Relaxed structures: CuFeSb

The outermost plane of Cu on both faces of a (100) film of CuFeSb was replaced by Mn, Ag or Au. The film has 12 atoms in its cell. They relaxed, at the in-plane lattice that an earlier step gave it.

A (100) film of CuFeSb, about 8 Å thick, spin-polarized, relaxed in PBEsol:
12
Lattice="3.8458 0 0 0 6.1999 0 0 0 18.7691" pbc="T T F"
Sb 0 1.688 6.293
Cu 0 4.32 6.674
Fe 1.923 6.161 6.755
Cu 1.923 1.749 8.368
Fe 0 6.179 8.392
Sb 1.923 4.307 8.523
Sb 0 1.893 10.246
Fe 1.923 0.021 10.377
Cu 0 4.451 10.401
Fe 0 0.039 12.015
Cu 1.923 1.88 12.095
Sb 1.923 4.511 12.476

A (100) film of CuFeSb, about 8 Å thick, with Mn for the outermost Cu, spin-polarized, relaxed in PBEsol:
12
Lattice="3.8458 0 0 0 6.1999 0 0 0 19.1833" pbc="T T F"
Sb 0 1.874 6.535
Mn 0 5.218 6.479
Fe 1.923 0.456 7.288
Sb 1.923 4.388 8.262
Fe 0 0.165 8.798
Cu 1.923 2.026 9.118
Cu 0 4.174 10.065
Fe 1.923 6.035 10.385
Sb 0 1.812 10.921
Fe 0 5.744 11.895
Sb 1.923 4.325 12.648
Mn 1.923 0.982 12.705

A (100) film of CuFeSb, about 8 Å thick, with Ag for the outermost Cu, spin-polarized, relaxed in PBEsol:
12
Lattice="3.8458 0 0 0 6.1999 0 0 0 19.1833" pbc="T T F"
Sb 0 1.483 6.385
Ag 0 4.252 6.55
Fe 1.923 6.115 6.984
Cu 1.923 1.739 8.546
Fe 0 6.158 8.621
Sb 1.923 4.292 8.769
Sb 0 1.908 10.415
Fe 1.923 0.042 10.563
Cu 0 4.461 10.637
Fe 0 0.085 12.2
Ag 1.923 1.948 12.633
Sb 1.923 4.717 12.798

A (100) film of CuFeSb, about 8 Å thick, with Au for the outermost Cu, spin-polarized, relaxed in PBEsol:
12
Lattice="3.8458 0 0 0 6.1999 0 0 0 19.1833" pbc="T T F"
Sb 0 1.402 6.298
Au 0 4.076 6.745
Fe 1.923 5.959 6.929
Cu 1.923 1.709 8.395
Fe 0 6.116 8.579
Sb 1.923 4.289 8.904
Sb 0 1.911 10.28
Fe 1.923 0.083 10.605
Cu 0 4.491 10.788
Fe 0 0.241 12.254
Au 1.923 2.124 12.439
Sb 1.923 4.798 12.885
